Relaxed structures from a DFT study of SiH4 adsorbed on Si-terminated ZrSi2(021) (axes c < a < b)

They can include metastable forms and reference structures, such as a clean host or a free molecule. Learned potentials proposed many of the starting structures, and made any amorphous part.

A slab (H4Si37Zr18), relaxed in rev-vdW-DF2 with the first 30 atoms held:
59
Lattice="9.9472 0 0 -3.7619 9.2084 0 0 0 25" pbc="T T F"
Si 2.498 0.55 6
Si 4.559 3.619 6
Si 6.621 6.689 6
Si 7.399 1.712 6.352
Si -0.487 4.781 6.352
Si 1.575 7.851 6.352
Zr 9.669 0.187 7.045
Zr 1.783 3.256 7.045
Zr 3.845 6.326 7.045
Zr 4.782 1.242 7.301
Zr 6.844 4.311 7.301
Zr -1.041 7.381 7.301
Si -0.833 2.787 7.994
Si 1.229 5.856 7.994
Si 3.291 8.926 7.994
Si 2.007 0.879 8.345
Si 4.068 3.949 8.345
Si 6.13 7.018 8.345
Si 5.917 2.707 9.291
Si -1.969 5.777 9.291
Si 0.093 8.846 9.291
Si 8.756 0.8 9.642
Si 0.871 3.869 9.642
Si 2.932 6.939 9.642
Zr 3.141 2.345 10.335
Zr 5.202 5.414 10.335
Zr -2.683 8.484 10.335
Zr 6.14 0.33 10.591
Zr 8.202 3.4 10.591
Zr 0.316 6.469 10.591
Si 0.517 1.886 11.277
Si 2.573 4.947 11.278
Si 4.634 8.023 11.288
Si 5.399 3.047 11.661
Si -2.487 6.126 11.656
Si -0.418 9.198 11.662
Si 7.233 1.816 12.597
Si -0.662 4.899 12.587
Si 1.415 7.966 12.599
Si 2.267 2.93 13.017
Si 4.307 6.004 13.001
Si -3.568 9.09 12.993
Zr 6.619 4.467 13.627
Zr -1.269 7.532 13.627
Zr 4.573 1.384 13.656
Zr -0.392 2.499 13.864
Zr 1.661 5.555 13.861
Zr 3.734 8.63 13.949
Si 5.992 7.119 14.444
Si 1.802 0.999 14.541
Si 3.878 4.08 14.535
Si 7.019 2.008 14.927
Si -0.864 5.035 14.923
Si 1.16 8.09 14.931
H 3.809 8.834 16.058
H 4.002 6.453 16.886
Si 4.211 7.891 17.189
H 5.61 8.211 17.577
H 3.258 8.336 18.253

A slab (H4Si37Zr18), relaxed in rev-vdW-DF2 with the first 30 atoms held:
59
Lattice="9.9472 0 0 -3.7619 9.2084 0 0 0 25" pbc="T T F"
Si 2.498 0.55 6
Si 4.559 3.619 6
Si 6.621 6.689 6
Si 7.399 1.712 6.352
Si -0.487 4.781 6.352
Si 1.575 7.851 6.352
Zr 9.669 0.187 7.045
Zr 1.783 3.256 7.045
Zr 3.845 6.326 7.045
Zr 4.782 1.242 7.301
Zr 6.844 4.311 7.301
Zr -1.041 7.381 7.301
Si -0.833 2.787 7.994
Si 1.229 5.856 7.994
Si 3.291 8.926 7.994
Si 2.007 0.879 8.345
Si 4.068 3.949 8.345
Si 6.13 7.018 8.345
Si 5.917 2.707 9.291
Si -1.969 5.777 9.291
Si 0.093 8.846 9.291
Si 8.756 0.8 9.642
Si 0.871 3.869 9.642
Si 2.932 6.939 9.642
Zr 3.141 2.345 10.335
Zr 5.202 5.414 10.335
Zr -2.683 8.484 10.335
Zr 6.14 0.33 10.591
Zr 8.202 3.4 10.591
Zr 0.316 6.469 10.591
Si 0.511 1.884 11.289
Si 2.579 4.955 11.277
Si 4.635 8.017 11.277
Si 5.406 3.058 11.662
Si -2.488 6.118 11.662
Si -0.427 9.195 11.655
Si 7.239 1.826 12.597
Si -0.654 4.886 12.599
Si 1.399 7.969 12.587
Si 2.256 2.95 13.001
Si 4.33 6.002 13.017
Si -3.579 9.074 12.994
Zr 4.553 1.392 13.627
Zr -1.267 7.536 13.628
Zr 6.633 4.452 13.656
Zr -0.391 2.489 13.949
Zr 1.671 5.57 13.86
Zr 3.724 8.626 13.863
Si 1.861 0.97 14.445
Si 3.874 4.076 14.536
Si 5.942 7.161 14.54
Si 6.98 1.951 14.927
Si -0.865 5.075 14.93
Si 1.198 8.103 14.923
H -0.55 2.341 16.064
H 1.73 3.056 16.895
Si 0.476 2.32 17.193
H 0.708 0.9 17.571
H -0.291 3.03 18.264

A slab (H4Si37Zr18), relaxed in rev-vdW-DF2 with the first 30 atoms held:
59
Lattice="9.9472 0 0 -3.7619 9.2084 0 0 0 25" pbc="T T F"
Si 2.498 0.55 6
Si 4.559 3.619 6
Si 6.621 6.689 6
Si 7.399 1.712 6.352
Si -0.487 4.781 6.352
Si 1.575 7.851 6.352
Zr 9.669 0.187 7.045
Zr 1.783 3.256 7.045
Zr 3.845 6.326 7.045
Zr 4.782 1.242 7.301
Zr 6.844 4.311 7.301
Zr -1.041 7.381 7.301
Si -0.833 2.787 7.994
Si 1.229 5.856 7.994
Si 3.291 8.926 7.994
Si 2.007 0.879 8.345
Si 4.068 3.949 8.345
Si 6.13 7.018 8.345
Si 5.917 2.707 9.291
Si -1.969 5.777 9.291
Si 0.093 8.846 9.291
Si 8.756 0.8 9.642
Si 0.871 3.869 9.642
Si 2.932 6.939 9.642
Zr 3.141 2.345 10.335
Zr 5.202 5.414 10.335
Zr -2.683 8.484 10.335
Zr 6.14 0.33 10.591
Zr 8.202 3.4 10.591
Zr 0.316 6.469 10.591
Si 0.511 1.884 11.289
Si 2.579 4.955 11.277
Si 4.635 8.016 11.277
Si 5.405 3.059 11.662
Si -2.487 6.117 11.661
Si -0.426 9.195 11.656
Si 7.238 1.828 12.598
Si -0.653 4.886 12.597
Si 1.399 7.969 12.587
Si 2.255 2.951 12.995
Si 4.329 6 13.018
Si -3.579 9.074 13
Zr 4.554 1.393 13.627
Zr -1.268 7.537 13.627
Zr 6.634 4.454 13.656
Zr -0.391 2.491 13.948
Zr 1.67 5.569 13.863
Zr 3.723 8.625 13.86
Si 1.866 0.979 14.446
Si 3.865 4.069 14.541
Si 5.938 7.152 14.536
Si 6.984 1.95 14.93
Si -0.866 5.078 14.927
Si 1.198 8.105 14.923
H -0.312 2.699 16.064
H -0.118 0.318 16.899
Si 0.088 1.758 17.196
H 1.489 2.08 17.58
H -0.863 2.202 18.263

A slab (H4Si37Zr18), relaxed in rev-vdW-DF2 with the first 30 atoms held:
59
Lattice="9.9472 0 0 -3.7619 9.2084 0 0 0 25" pbc="T T F"
Si 2.498 0.55 6
Si 4.559 3.619 6
Si 6.621 6.689 6
Si 7.399 1.712 6.352
Si -0.487 4.781 6.352
Si 1.575 7.851 6.352
Zr 9.669 0.187 7.045
Zr 1.783 3.256 7.045
Zr 3.845 6.326 7.045
Zr 4.782 1.242 7.301
Zr 6.844 4.311 7.301
Zr -1.041 7.381 7.301
Si -0.833 2.787 7.994
Si 1.229 5.856 7.994
Si 3.291 8.926 7.994
Si 2.007 0.879 8.345
Si 4.068 3.949 8.345
Si 6.13 7.018 8.345
Si 5.917 2.707 9.291
Si -1.969 5.777 9.291
Si 0.093 8.846 9.291
Si 8.756 0.8 9.642
Si 0.871 3.869 9.642
Si 2.932 6.939 9.642
Zr 3.141 2.345 10.335
Zr 5.202 5.414 10.335
Zr -2.683 8.484 10.335
Zr 6.14 0.33 10.591
Zr 8.202 3.4 10.591
Zr 0.316 6.469 10.591
Si 0.512 1.878 11.277
Si 2.573 4.954 11.289
Si 4.641 8.025 11.277
Si 5.397 3.056 11.655
Si -2.48 6.127 11.662
Si -0.426 9.187 11.662
Si 7.223 1.83 12.587
Si -0.646 4.896 12.597
Si 1.408 7.955 12.599
Si 2.245 2.935 12.994
Si 4.318 6.019 13.001
Si -3.556 9.071 13.017
Zr 4.557 1.397 13.628
Zr 6.615 4.461 13.627
Zr -1.252 7.522 13.656
Zr -0.4 2.487 13.863
Zr 1.671 5.558 13.95
Zr 3.732 8.639 13.86
Si 3.923 4.039 14.445
Si 1.818 1.022 14.539
Si 5.935 7.146 14.536
Si 7.022 1.964 14.924
Si -0.905 5.02 14.927
Si 1.197 8.145 14.93
H 1.512 5.418 16.062
H 3.793 6.108 16.91
Si 2.534 5.376 17.196
H 2.754 3.952 17.563
H 1.765 6.082 18.27

A slab (H4Si37Zr18), relaxed in rev-vdW-DF2 with the first 30 atoms held:
59
Lattice="9.9472 0 0 -3.7619 9.2084 0 0 0 25" pbc="T T F"
Si 2.498 0.55 6
Si 4.559 3.619 6
Si 6.621 6.689 6
Si 7.399 1.712 6.352
Si -0.487 4.781 6.352
Si 1.575 7.851 6.352
Zr 9.669 0.187 7.045
Zr 1.783 3.256 7.045
Zr 3.845 6.326 7.045
Zr 4.782 1.242 7.301
Zr 6.844 4.311 7.301
Zr -1.041 7.381 7.301
Si -0.833 2.787 7.994
Si 1.229 5.856 7.994
Si 3.291 8.926 7.994
Si 2.007 0.879 8.345
Si 4.068 3.949 8.345
Si 6.13 7.018 8.345
Si 5.917 2.707 9.291
Si -1.969 5.777 9.291
Si 0.093 8.846 9.291
Si 8.756 0.8 9.642
Si 0.871 3.869 9.642
Si 2.932 6.939 9.642
Zr 3.141 2.345 10.335
Zr 5.202 5.414 10.335
Zr -2.683 8.484 10.335
Zr 6.14 0.33 10.591
Zr 8.202 3.4 10.591
Zr 0.316 6.469 10.591
Si 0.519 1.885 11.275
Si 2.575 4.945 11.274
Si 4.637 8.021 11.271
Si 3.331 0.006 11.684
Si 5.377 3.051 11.685
Si -2.491 6.127 11.662
Si 7.21 1.832 12.597
Si -0.664 4.9 12.59
Si 1.393 7.98 12.596
Si 2.272 2.93 13.044
Si 4.317 6.027 12.963
Si -3.58 9.073 12.968
Zr 6.616 4.466 13.645
Zr -1.269 7.531 13.642
Zr 4.56 1.387 13.748
Zr -0.392 2.493 13.851
Zr 1.669 5.559 13.853
Zr 3.727 8.633 13.866
Si 1.751 0.949 14.517
Si 3.912 4.171 14.519
Si 5.94 7.144 14.506
Si 7.062 1.971 14.934
Si -0.854 5.028 14.927
Si 1.206 8.061 14.933
H 4.472 1.598 15.908
Si 3.731 1.657 17.231
H 2.652 2.675 17.188
H 3.229 0.292 17.539
H 4.81 2.062 18.181
